Relaxed structures from a DFT study of B on Al's site in AlN (P63mc)

They can include metastable forms and reference structures, such as a clean host or a free molecule. Learned potentials proposed many of the starting structures, and made any amorphous part.

A periodic cell (Al149BN150, charge +1, net moment 1 μB), relaxed in HSE06:
300
Lattice="15.5237 0 0 -7.7618 13.4439 0 0 0 14.9044" pbc="T T T"
Al 0 1.793 0.004
Al 3.103 1.791 0.002
Al 9.315 1.793 -0.001
Al 12.42 1.794 0.002
Al -1.554 4.486 0.006
Al 1.55 4.481 0.002
Al 4.655 4.48 0
Al 7.76 4.48 0.002
Al 10.866 4.485 0.005
Al -3.106 7.169 0.004
Al 6.207 7.17 0.002
Al 9.315 7.171 0.006
Al -4.659 9.859 0.004
Al 4.658 9.86 -0.001
Al 7.764 9.858 0.005
Al -6.206 12.545 0.005
Al 6.211 12.548 0.002
N 0.003 1.795 1.905
N 3.104 1.791 1.901
N 6.209 1.792 1.896
N 9.318 1.798 1.897
N 12.423 1.798 1.9
N -1.552 4.494 1.91
N 1.551 4.482 1.901
N 4.656 4.481 1.898
N 7.762 4.482 1.9
N 10.869 4.492 1.908
N -3.104 7.176 1.901
N -0.006 7.169 1.896
N 3.104 7.171 1.896
N 6.21 7.17 1.9
N 9.319 7.173 1.911
N -4.653 9.857 1.901
N -1.544 9.864 1.894
N 1.56 9.862 1.884
N 4.664 9.86 1.897
N 7.772 9.856 1.908
N -6.199 12.542 1.91
N -3.109 12.544 1.896
N 6.216 12.549 1.901
N 0.006 12.553 1.884
N 3.111 12.551 1.895
Al 1.554 0.894 2.489
Al 4.657 0.896 2.48
Al 7.766 0.902 2.476
Al 10.87 0.9 2.482
Al 13.973 0.898 2.486
Al -0.002 3.588 2.489
Al 3.104 3.585 2.483
Al 6.208 3.585 2.482
Al 9.316 3.59 2.484
Al 12.421 3.589 2.488
Al -1.559 6.284 2.501
Al 1.552 6.274 2.48
Al 4.656 6.273 2.482
Al 7.761 6.274 2.483
Al 10.872 6.282 2.499
Al -3.097 8.967 2.469
Al 0.015 8.963 2.463
Al 3.111 8.964 2.476
Al 6.214 8.962 2.484
Al 9.323 8.964 2.499
Al -4.652 11.641 2.501
Al -1.545 11.665 2.463
Al 1.558 11.655 2.472
Al 4.662 11.653 2.482
Al 7.766 11.651 2.488
N 1.555 0.885 4.392
N 4.657 0.893 4.381
N 7.769 0.907 4.376
N 10.872 0.903 4.381
N 13.974 0.898 4.384
N -0.008 3.593 4.392
N 3.101 3.583 4.383
N 6.208 3.585 4.381
N 9.32 3.597 4.385
N 12.421 3.594 4.387
N -1.576 6.304 4.422
N 1.549 6.276 4.381
N 4.656 6.273 4.381
N 7.762 6.274 4.383
N 10.882 6.297 4.413
N -3.075 8.98 4.368
N 0.024 8.963 4.357
N 3.117 8.964 4.376
N 6.222 8.963 4.385
N 9.342 8.965 4.413
N -4.643 11.617 4.422
N 7.77 11.649 4.387
N -1.54 11.673 4.357
N 1.561 11.657 4.374
N 4.665 11.654 4.381
Al -1.523 9.876 4.884
Al 0.001 1.794 4.969
Al 3.105 1.791 4.966
Al 6.211 1.793 4.962
Al 9.321 1.801 4.962
Al 12.424 1.798 4.967
Al -1.559 4.498 4.977
Al 1.551 4.483 4.966
Al 4.655 4.48 4.966
Al 7.759 4.48 4.966
Al 10.872 4.491 4.967
Al -3.114 7.231 5.001
Al 0.005 7.18 4.963
Al 3.106 7.172 4.962
Al 6.207 7.169 4.966
Al 9.306 7.166 4.973
Al -4.609 9.821 5.001
Al 1.57 9.865 4.952
Al 4.668 9.862 4.962
Al 7.773 9.86 4.967
Al -6.199 12.534 4.977
Al -3.094 12.548 4.963
Al 6.217 12.55 4.967
Al 0.014 12.56 4.952
Al 3.114 12.554 4.962
N -1.319 9.994 6.768
N 0.004 1.795 6.869
N 3.103 1.788 6.864
N 6.208 1.788 6.862
N 9.325 1.805 6.862
N 12.426 1.806 6.867
N -1.575 4.538 6.878
N 1.547 4.483 6.864
N 4.652 4.479 6.865
N 7.758 4.477 6.865
N 10.876 4.508 6.868
N -0.005 7.177 6.862
N 3.1 7.171 6.863
N 6.203 7.169 6.865
N 9.291 7.157 6.872
N 1.58 9.866 6.855
N 4.673 9.862 6.862
N 7.789 9.855 6.868
N -6.172 12.501 6.878
N -3.102 12.54 6.862
N 6.224 12.548 6.867
N 0.02 12.568 6.855
N 3.116 12.555 6.862
N -3.168 7.398 6.973
N -4.492 9.691 6.973
Al 4.652 0.9 7.45
Al 7.772 0.916 7.449
Al 1.553 6.268 7.45
Al 3.127 8.962 7.449
Al 1.566 11.66 7.446
Al 1.559 0.881 7.45
Al 10.874 0.903 7.45
Al 13.975 0.899 7.454
Al -0.011 3.599 7.45
Al 3.098 3.582 7.451
Al 6.203 3.582 7.451
Al 9.315 3.593 7.452
Al 12.419 3.596 7.459
Al -1.568 6.339 7.476
Al 4.65 6.271 7.451
Al 7.739 6.261 7.457
Al 10.823 6.276 7.472
Al 0.071 8.938 7.463
Al 9.294 8.924 7.472
Al 6.216 8.96 7.452
Al -4.609 11.607 7.476
Al 7.771 11.647 7.459
Al -1.539 11.726 7.463
Al 4.667 11.655 7.45
B -3.521 8.723 7.64
N -3.175 8.923 9.109
N 1.551 0.89 9.347
N 4.653 0.892 9.346
N 7.759 0.893 9.346
N 10.866 0.897 9.348
N -0.007 3.587 9.347
N 3.099 3.582 9.348
N 6.204 3.581 9.348
N 9.309 3.584 9.349
N 1.546 6.273 9.346
N 4.65 6.272 9.348
N -0.01 8.954 9.338
N 3.1 8.962 9.346
N 6.205 8.96 9.349
N -1.565 11.648 9.338
N 1.549 11.65 9.342
N 4.657 11.651 9.348
N 13.97 0.896 9.35
N 12.414 3.587 9.353
N -1.56 6.281 9.355
N 7.75 6.267 9.352
N 10.847 6.265 9.355
N 9.297 8.951 9.355
N -4.655 11.642 9.355
N 7.761 11.647 9.353
Al -0.001 1.792 9.935
Al 3.1 1.791 9.937
Al 6.206 1.791 9.936
Al 9.312 1.79 9.937
Al 12.418 1.791 9.939
Al -1.556 4.477 9.938
Al 1.549 4.479 9.937
Al 4.651 4.479 9.936
Al 7.754 4.475 9.94
Al 10.859 4.47 9.945
Al -3.119 7.146 9.913
Al 0.001 7.163 9.943
Al 3.101 7.168 9.936
Al 6.199 7.167 9.94
Al -1.58 9.843 9.852
Al -4.685 9.859 9.913
Al 1.55 9.861 9.935
Al 4.654 9.859 9.937
Al 7.747 9.859 9.945
Al -6.215 12.547 9.938
Al 0.001 12.545 9.935
Al 3.105 12.548 9.933
Al 6.208 12.548 9.939
Al -3.111 12.553 9.943
Al 9.293 7.158 9.952
N 0 1.793 11.834
N 3.102 1.79 11.833
N 6.205 1.789 11.832
N 9.311 1.791 11.833
N 12.418 1.793 11.836
N -1.557 4.484 11.833
N 1.548 4.481 11.834
N 4.653 4.479 11.834
N 7.758 4.479 11.837
N 10.864 4.481 11.838
N -3.114 7.183 11.803
N -0.005 7.167 11.831
N 3.1 7.169 11.832
N 6.205 7.169 11.837
N 9.307 7.166 11.839
N -4.651 9.845 11.803
N -1.585 9.84 11.763
N 1.542 9.857 11.827
N 4.654 9.858 11.833
N 7.76 9.857 11.838
N -6.21 12.543 11.833
N -3.11 12.546 11.831
N -0.007 12.541 11.827
N 3.103 12.547 11.83
N 6.209 12.547 11.836
Al 1.55 0.894 12.423
Al 4.654 0.896 12.422
Al 7.758 0.894 12.417
Al 10.865 0.896 12.42
Al 13.971 0.896 12.423
Al -0.003 3.585 12.423
Al 3.101 3.583 12.421
Al 6.205 3.583 12.422
Al 9.31 3.583 12.425
Al 12.417 3.584 12.426
Al -1.559 6.275 12.413
Al 1.55 6.272 12.422
Al 4.652 6.272 12.422
Al 7.754 6.27 12.428
Al 10.861 6.274 12.419
Al -3.112 8.959 12.425
Al -0.015 8.962 12.398
Al 3.1 8.961 12.417
Al 6.205 8.961 12.425
Al 9.311 8.958 12.419
Al -4.66 11.646 12.413
Al -1.561 11.639 12.398
Al 1.551 11.651 12.415
Al 4.656 11.651 12.42
Al 7.76 11.651 12.426
N 1.551 0.893 14.322
N 4.655 0.893 14.319
N 7.761 0.897 14.314
N 10.867 0.898 14.318
N 13.972 0.897 14.321
N -0.004 3.587 14.322
N 3.101 3.584 14.319
N 6.208 3.584 14.319
N 9.315 3.587 14.322
N 12.418 3.589 14.324
N -1.56 6.277 14.31
N 1.548 6.275 14.319
N 4.655 6.273 14.319
N 7.762 6.275 14.325
N 10.868 6.278 14.316
N -3.105 8.963 14.315
N -0.008 8.965 14.301
N 3.105 8.962 14.314
N 6.211 8.963 14.322
N 9.318 8.962 14.316
N -4.659 11.644 14.31
N -1.554 11.644 14.301
N 7.764 11.65 14.324
N 1.554 11.653 14.31
N 4.659 11.652 14.318
Al 6.208 1.792 14.902
Al -0.006 7.17 14.897
Al 3.103 7.17 14.902
Al -1.551 9.86 14.901
Al 1.552 9.86 14.89
Al -3.108 12.543 14.897
Al 0.001 12.548 14.89
Al 3.107 12.549 14.901

A periodic cell (Al149BN150), relaxed in HSE06:
300
Lattice="15.5237 0 0 -7.7618 13.4439 0 0 0 14.9044" pbc="T T T"
Al 0.001 1.794 0
Al 6.209 1.78 0.003
Al 12.416 1.794 0
Al -1.553 4.484 0.001
Al 4.656 4.481 0.001
Al 7.762 4.481 0.001
Al -3.062 7.215 0.004
Al -0.044 7.215 0.004
Al 3.093 7.177 0.003
Al 6.209 7.171 0.001
Al 9.325 7.177 0.003
Al -4.598 9.874 0.004
B -1.553 9.859 0.034
Al 1.491 9.874 0.004
Al -6.208 12.547 0.001
Al -3.088 12.488 0.004
Al -0.018 12.488 0.004
Al 3.102 12.547 0.001
Al 6.209 12.546 0
N -1.553 9.859 1.686
N 0 1.793 1.898
N 3.107 1.791 1.896
N 6.209 1.791 1.898
N 9.311 1.791 1.896
N 12.418 1.793 1.898
N -1.553 4.48 1.898
N 1.551 4.485 1.896
N 4.657 4.482 1.898
N 7.761 4.482 1.898
N 10.867 4.485 1.896
N -3.1 7.171 1.894
N -0.006 7.171 1.895
N 3.103 7.171 1.898
N 6.209 7.17 1.898
N 9.315 7.171 1.898
N -4.654 9.863 1.894
N 1.548 9.863 1.894
N 4.653 9.858 1.896
N 7.764 9.858 1.896
N -6.211 12.549 1.898
N -3.107 12.543 1.894
N 0.001 12.543 1.894
N 3.105 12.549 1.898
N 6.209 12.547 1.898
Al -3.084 8.975 2.423
Al -0.022 8.975 2.423
Al -1.553 11.627 2.423
Al 1.553 0.897 2.484
Al 4.658 0.891 2.479
Al 7.759 0.891 2.479
Al 10.865 0.897 2.484
Al 13.971 0.897 2.484
Al 0 3.586 2.484
Al 3.104 3.585 2.481
Al 6.209 3.584 2.484
Al 9.314 3.585 2.481
Al 12.418 3.586 2.484
Al -1.553 6.272 2.482
Al 1.548 6.278 2.48
Al 4.655 6.275 2.484
Al 7.762 6.275 2.484
Al 10.87 6.278 2.48
Al 3.099 8.964 2.479
Al 6.209 8.964 2.481
Al 9.319 8.964 2.479
Al -4.66 11.653 2.482
Al 1.554 11.653 2.482
Al 4.656 11.651 2.484
Al 7.762 11.651 2.484
N -3.09 8.972 4.338
N -0.016 8.972 4.338
N -1.553 11.634 4.338
N 1.552 0.896 4.383
N 4.658 0.894 4.378
N 7.76 0.894 4.378
N 10.865 0.896 4.383
N 13.971 0.897 4.383
N -0.001 3.586 4.383
N 3.103 3.585 4.381
N 6.209 3.584 4.383
N 9.314 3.585 4.381
N 12.418 3.586 4.383
N -1.553 6.272 4.377
N 1.55 6.277 4.378
N 4.656 6.275 4.383
N 7.762 6.275 4.383
N 10.868 6.277 4.378
N 3.101 8.963 4.378
N 6.209 8.964 4.381
N 9.317 8.963 4.378
N -4.659 11.653 4.377
N 1.553 11.653 4.377
N 4.656 11.651 4.383
N 7.762 11.651 4.383
Al -3.102 7.179 4.95
Al -0.004 7.179 4.95
Al -4.649 9.858 4.95
Al 1.543 9.858 4.95
Al -3.1 12.541 4.95
Al -0.006 12.541 4.95
Al 0 1.793 4.968
Al 3.106 1.791 4.967
Al 6.209 1.791 4.967
Al 9.312 1.791 4.967
Al 12.418 1.793 4.968
Al -1.553 4.483 4.969
Al 1.551 4.484 4.967
Al 4.656 4.481 4.968
Al 7.762 4.481 4.968
Al 10.866 4.484 4.967
Al 3.102 7.172 4.967
Al 6.209 7.171 4.968
Al 9.315 7.171 4.967
Al -1.553 9.859 4.962
Al 4.654 9.858 4.967
Al 7.764 9.858 4.967
Al -6.209 12.547 4.969
Al 3.103 12.547 4.969
Al 6.209 12.547 4.968
N 0 1.793 6.868
N 3.106 1.792 6.867
N 6.209 1.791 6.867
N 9.312 1.792 6.867
N 12.418 1.793 6.868
N -1.553 4.485 6.868
N 1.552 4.484 6.867
N 4.656 4.481 6.867
N 7.761 4.481 6.867
N 10.866 4.484 6.867
N -3.104 7.175 6.852
N -0.002 7.175 6.852
N 3.102 7.171 6.867
N 6.209 7.171 6.867
N 9.315 7.171 6.867
N -4.653 9.858 6.852
N -1.553 9.859 6.857
N 1.547 9.858 6.852
N 4.655 9.858 6.867
N 7.763 9.858 6.867
N -6.207 12.546 6.868
N -3.102 12.545 6.852
N -0.004 12.545 6.852
N 3.101 12.546 6.868
N 6.209 12.547 6.868
Al -1.553 6.281 7.449
Al -3.106 8.963 7.446
Al 0 8.963 7.446
Al -4.652 11.648 7.449
Al 1.546 11.648 7.449
Al -1.553 11.652 7.446
Al 1.553 0.896 7.453
Al 4.657 0.891 7.451
Al 7.76 0.891 7.451
Al 10.865 0.896 7.453
Al 13.971 0.897 7.453
Al 0 3.587 7.453
Al 3.104 3.585 7.454
Al 6.209 3.584 7.452
Al 9.314 3.585 7.454
Al 12.418 3.587 7.453
Al 1.547 6.278 7.451
Al 4.655 6.275 7.452
Al 7.762 6.275 7.452
Al 10.87 6.278 7.451
Al 3.099 8.965 7.451
Al 6.209 8.963 7.454
Al 9.319 8.965 7.451
Al 4.655 11.651 7.453
Al 7.762 11.651 7.453
N -3.106 8.963 9.34
N 0 8.963 9.34
N -1.553 11.652 9.34
N 1.553 0.896 9.352
N 4.657 0.889 9.354
N 7.761 0.889 9.354
N 10.865 0.896 9.352
N 13.971 0.897 9.351
N -0.001 3.587 9.352
N 3.103 3.585 9.354
N 6.209 3.584 9.352
N 9.315 3.585 9.354
N 12.418 3.587 9.352
N -1.553 6.281 9.354
N 1.546 6.278 9.354
N 4.655 6.275 9.352
N 7.763 6.275 9.352
N 10.872 6.278 9.354
N 3.098 8.966 9.354
N 6.209 8.964 9.354
N 9.32 8.966 9.354
N -4.652 11.648 9.354
N 1.546 11.648 9.354
N 4.655 11.651 9.352
N 7.762 11.651 9.352
Al 0 1.793 9.937
Al 3.106 1.791 9.939
Al 6.209 1.79 9.938
Al 9.311 1.791 9.939
Al 12.418 1.793 9.937
Al -1.553 4.486 9.935
Al 1.551 4.485 9.939
Al 4.656 4.482 9.938
Al 7.761 4.482 9.938
Al 10.867 4.485 9.939
Al -3.103 7.181 9.948
Al -0.003 7.181 9.948
Al 3.102 7.172 9.938
Al 6.209 7.17 9.938
Al 9.316 7.172 9.938
Al -4.648 9.856 9.948
Al -1.553 9.859 9.919
Al 1.542 9.856 9.948
Al 4.653 9.858 9.939
Al 7.764 9.858 9.939
Al -6.207 12.546 9.935
Al -3.097 12.541 9.948
Al -0.009 12.541 9.948
Al 3.101 12.546 9.935
Al 6.209 12.547 9.937
N 0.001 1.794 11.835
N 3.11 1.789 11.84
N 6.209 1.79 11.836
N 9.308 1.789 11.84
N 12.417 1.794 11.835
N -1.553 4.487 11.834
N 1.551 4.488 11.84
N 4.657 4.482 11.836
N 7.761 4.482 11.836
N 10.867 4.488 11.84
N 3.101 7.172 11.836
N 6.209 7.17 11.836
N 9.316 7.172 11.836
N -1.553 9.859 11.797
N 4.65 9.856 11.84
N 7.768 9.856 11.84
N -6.206 12.545 11.834
N 3.1 12.545 11.834
N 6.209 12.547 11.835
N -3.1 7.192 11.855
N -0.006 7.192 11.855
N -4.637 9.853 11.855
N 1.53 9.853 11.855
N -3.089 12.533 11.855
N -0.017 12.533 11.855
Al 1.553 0.895 12.421
Al 4.663 0.885 12.426
Al 7.755 0.885 12.425
Al 10.864 0.895 12.421
Al 13.971 0.897 12.421
Al -0.001 3.587 12.421
Al 3.104 3.585 12.422
Al 6.209 3.583 12.421
Al 9.314 3.585 12.422
Al 12.419 3.587 12.421
Al -1.553 6.278 12.426
Al 1.545 6.285 12.426
Al 4.654 6.275 12.421
Al 7.763 6.275 12.421
Al 10.873 6.285 12.425
Al 3.091 8.963 12.426
Al 6.209 8.963 12.422
Al 9.327 8.963 12.425
Al 1.549 11.65 12.426
Al -4.655 11.65 12.426
Al 4.654 11.651 12.421
Al 7.763 11.651 12.421
Al -3.062 8.988 12.461
Al -0.045 8.988 12.461
Al -1.553 11.601 12.461
N 1.554 0.895 14.318
N 4.672 0.857 14.323
N 7.746 0.857 14.323
N 10.864 0.895 14.318
N 13.971 0.897 14.319
N -0.001 3.588 14.318
N 3.102 3.584 14.321
N 6.209 3.578 14.32
N 9.315 3.584 14.321
N 12.419 3.588 14.318
N -1.553 6.272 14.318
N 1.525 6.307 14.323
N 4.65 6.278 14.32
N 7.768 6.278 14.32
N 10.893 6.307 14.323
N 3.062 8.97 14.324
N 6.209 8.965 14.321
N 9.355 8.97 14.323
N -4.659 11.653 14.318
N 1.553 11.653 14.318
N 4.654 11.651 14.318
N 7.764 11.651 14.318
N -2.921 9.07 14.39
N -0.186 9.07 14.39
N -1.553 11.438 14.39
Al 3.113 1.78 14.902
Al 9.305 1.78 14.902
Al 1.545 4.495 14.902
Al 10.873 4.495 14.902
Al 4.641 9.858 14.902
Al 7.777 9.858 14.902

A periodic cell (Al149BN150, charge +1, net moment 1 μB), relaxed in DD-r2SCAN (23.6% exact exchange):
300
Lattice="15.468 0 0 -7.734 13.3956 0 0 0 14.8518" pbc="T T T"
Al -0.002 1.786 0.005
Al 3.09 1.785 0.003
Al 6.185 1.785 -0.001
Al 9.28 1.786 -0.001
Al 12.374 1.787 0.002
Al -1.55 4.469 0.006
Al 1.543 4.464 0.003
Al 4.636 4.464 0.001
Al 7.73 4.464 0.003
Al 10.826 4.468 0.006
Al -3.097 7.143 0.004
Al 3.09 7.144 -0.001
Al 6.183 7.144 0.003
Al 9.28 7.145 0.007
Al -4.644 9.823 0.004
Al 4.639 9.824 -0.001
Al 7.735 9.822 0.006
Al -6.186 12.499 0.006
Al 6.187 12.503 0.002
N 0.001 1.788 1.899
N 3.091 1.785 1.895
N 6.185 1.785 1.89
N 9.283 1.791 1.891
N 12.377 1.791 1.894
N -1.548 4.477 1.903
N 1.544 4.465 1.895
N 4.637 4.464 1.892
N 7.732 4.466 1.894
N 10.828 4.475 1.901
N -3.095 7.149 1.895
N -0.007 7.143 1.89
N 3.091 7.145 1.89
N 6.186 7.144 1.894
N 9.284 7.147 1.905
N -4.638 9.821 1.895
N -1.54 9.828 1.888
N 1.553 9.826 1.878
N 4.645 9.825 1.891
N 7.742 9.82 1.901
N -6.179 12.497 1.903
N -3.099 12.499 1.89
N 0.005 12.508 1.878
N 3.098 12.506 1.889
N 6.192 12.503 1.894
Al 1.547 0.89 2.481
Al 4.639 0.893 2.472
Al 7.736 0.898 2.468
Al 10.83 0.896 2.474
Al 13.922 0.894 2.478
Al -0.003 3.575 2.481
Al 3.091 3.572 2.475
Al 6.184 3.572 2.474
Al 9.281 3.576 2.476
Al 12.374 3.576 2.48
Al -1.554 6.261 2.492
Al 1.545 6.251 2.472
Al 4.638 6.25 2.474
Al 7.731 6.251 2.476
Al 10.832 6.258 2.49
Al -3.088 8.935 2.46
Al 0.014 8.93 2.455
Al 3.098 8.931 2.468
Al 6.19 8.93 2.476
Al 9.288 8.932 2.49
Al -4.637 11.6 2.492
Al -1.541 11.623 2.455
Al 1.551 11.613 2.465
Al 4.644 11.611 2.474
Al 7.737 11.609 2.48
N 0.022 8.931 4.342
N -1.536 11.63 4.342
N 1.548 0.882 4.377
N 4.639 0.889 4.366
N 7.739 0.903 4.361
N 10.832 0.899 4.366
N 13.923 0.895 4.37
N -0.01 3.58 4.377
N 3.089 3.57 4.368
N 6.184 3.572 4.366
N 9.285 3.583 4.37
N 12.375 3.581 4.373
N -1.571 6.28 4.406
N 1.542 6.253 4.366
N 4.638 6.25 4.366
N 7.733 6.252 4.368
N 10.842 6.274 4.398
N -3.066 8.947 4.353
N 3.104 8.931 4.361
N 6.198 8.93 4.37
N 9.307 8.933 4.398
N -4.628 11.575 4.406
N 1.553 11.614 4.359
N 4.647 11.612 4.366
N 7.741 11.607 4.373
Al 3.092 1.785 4.95
Al 6.187 1.787 4.946
Al 9.286 1.794 4.946
Al 1.544 4.466 4.95
Al 4.636 4.464 4.949
Al 7.73 4.464 4.949
Al 3.093 7.146 4.946
Al 6.183 7.143 4.949
Al 0.004 7.154 4.946
Al -1.52 9.84 4.865
Al 1.563 9.829 4.936
Al 4.649 9.826 4.946
Al -3.085 12.503 4.946
Al 0.012 12.515 4.936
Al 3.101 12.508 4.946
Al 0 1.787 4.953
Al 12.378 1.792 4.951
Al -1.555 4.481 4.96
Al 10.832 4.474 4.95
Al 9.271 7.14 4.957
Al -3.104 7.204 4.983
Al -4.594 9.786 4.983
Al 7.743 9.824 4.95
Al -6.178 12.489 4.96
Al 6.193 12.504 4.951
N -1.318 9.957 6.745
N 0.002 1.788 6.845
N 3.09 1.781 6.841
N 6.184 1.782 6.839
N 9.289 1.798 6.839
N 12.38 1.799 6.844
N 1.54 4.466 6.841
N 4.634 4.462 6.841
N 7.728 4.46 6.842
N 10.835 4.491 6.845
N 3.088 7.145 6.839
N 6.179 7.143 6.842
N 9.256 7.131 6.849
N -0.006 7.151 6.839
N 1.571 9.83 6.832
N 4.654 9.826 6.839
N 7.759 9.819 6.845
N -3.092 12.495 6.839
N 0.017 12.522 6.832
N 3.103 12.509 6.839
N 6.2 12.503 6.844
N -1.571 4.52 6.854
N -3.159 7.367 6.948
N -4.481 9.657 6.948
N -6.152 12.456 6.854
Al 1.552 0.878 7.425
Al 4.634 0.897 7.424
Al 7.742 0.912 7.424
Al 10.833 0.9 7.425
Al 13.923 0.895 7.428
Al -0.012 3.585 7.425
Al 3.086 3.569 7.425
Al 6.179 3.568 7.425
Al 9.279 3.579 7.427
Al 12.373 3.582 7.433
Al 1.546 6.245 7.424
Al 4.632 6.248 7.425
Al 7.709 6.238 7.432
Al 10.782 6.252 7.447
Al 0.07 8.904 7.438
Al 3.113 8.93 7.424
Al 6.192 8.927 7.427
Al 9.258 8.892 7.447
Al 1.559 11.617 7.42
Al 4.648 11.613 7.425
Al 7.741 11.605 7.433
Al -1.535 11.685 7.438
Al -1.562 6.315 7.451
Al -4.594 11.566 7.451
B -3.511 8.69 7.615
N -3.164 8.891 9.082
N 1.544 0.887 9.315
N 4.635 0.888 9.314
N 7.729 0.889 9.314
N 10.825 0.894 9.316
N 13.918 0.892 9.318
N -0.008 3.574 9.315
N 3.086 3.569 9.316
N 6.18 3.568 9.316
N 9.275 3.57 9.316
N 12.368 3.574 9.321
N 4.632 6.249 9.316
N 7.721 6.245 9.32
N 10.807 6.243 9.322
N -1.556 6.258 9.323
N 1.539 6.25 9.314
N -0.011 8.922 9.306
N 3.087 8.93 9.314
N 6.182 8.927 9.316
N 9.262 8.918 9.322
N -4.64 11.6 9.323
N -1.561 11.606 9.306
N 1.542 11.608 9.31
N 4.639 11.609 9.316
N 7.732 11.604 9.32
Al -1.575 9.808 9.819
Al -0.003 1.785 9.901
Al 3.088 1.785 9.902
Al 6.182 1.784 9.902
Al 9.278 1.783 9.902
Al 12.372 1.785 9.904
Al -1.552 4.461 9.904
Al 1.542 4.462 9.902
Al 4.633 4.462 9.902
Al 7.725 4.458 9.906
Al 10.818 4.453 9.911
Al -3.109 7.12 9.879
Al 0 7.137 9.909
Al 3.088 7.142 9.902
Al 6.176 7.141 9.906
Al 9.258 7.132 9.917
Al -4.67 9.824 9.879
Al 1.543 9.826 9.901
Al 4.635 9.824 9.902
Al 7.718 9.823 9.911
Al -6.194 12.502 9.904
Al -3.101 12.507 9.909
Al -0.001 12.5 9.901
Al 3.093 12.503 9.899
Al 6.184 12.503 9.904
N -1.581 9.805 11.723
N -0.002 1.786 11.792
N 3.089 1.783 11.792
N 6.182 1.783 11.791
N 9.276 1.784 11.792
N 12.372 1.787 11.795
N -1.553 4.467 11.792
N 1.541 4.464 11.792
N 4.635 4.463 11.793
N 7.729 4.462 11.796
N 10.824 4.465 11.797
N -0.006 7.141 11.79
N 3.087 7.143 11.791
N 6.181 7.143 11.796
N 9.272 7.14 11.798
N -3.104 7.156 11.762
N -4.636 9.81 11.762
N 1.536 9.821 11.786
N 4.636 9.822 11.792
N 7.731 9.822 11.797
N -6.19 12.498 11.792
N -3.1 12.5 11.79
N -0.008 12.495 11.786
N 3.09 12.501 11.789
N 6.186 12.502 11.795
Al 1.543 0.891 12.38
Al 4.636 0.892 12.379
Al 7.729 0.891 12.374
Al 10.825 0.892 12.377
Al 13.919 0.893 12.38
Al -0.005 3.572 12.38
Al 3.088 3.57 12.378
Al 6.181 3.569 12.378
Al 9.276 3.57 12.382
Al 12.371 3.571 12.383
Al 1.543 6.249 12.379
Al 4.634 6.249 12.378
Al 7.725 6.247 12.385
Al -1.555 6.252 12.37
Al 10.82 6.251 12.376
Al -3.103 8.926 12.381
Al -0.016 8.93 12.355
Al 3.088 8.929 12.374
Al 6.182 8.929 12.382
Al 9.276 8.926 12.376
Al -4.645 11.604 12.37
Al -1.557 11.597 12.355
Al 1.544 11.609 12.372
Al 4.638 11.609 12.377
Al 7.73 11.609 12.383
N 1.544 0.889 14.272
N 4.637 0.889 14.269
N 7.732 0.893 14.264
N 10.827 0.894 14.268
N 13.92 0.894 14.271
N -0.005 3.573 14.272
N 3.089 3.57 14.269
N 6.184 3.571 14.269
N 9.28 3.574 14.272
N 12.372 3.575 14.274
N -1.556 6.254 14.26
N 1.541 6.252 14.269
N 4.637 6.25 14.269
N 7.733 6.252 14.275
N 10.827 6.255 14.267
N -3.096 8.93 14.265
N -0.009 8.933 14.251
N 3.092 8.93 14.264
N 6.188 8.93 14.272
N 9.283 8.93 14.267
N -4.643 11.602 14.26
N -1.55 11.602 14.251
N 1.547 11.61 14.26
N 4.64 11.61 14.268
N 7.735 11.608 14.274
Al -0.007 7.144 14.845
Al -1.547 9.824 14.849
Al 1.545 9.824 14.839
Al -3.098 12.498 14.845
Al -0.001 12.502 14.839
Al 3.094 12.504 14.849
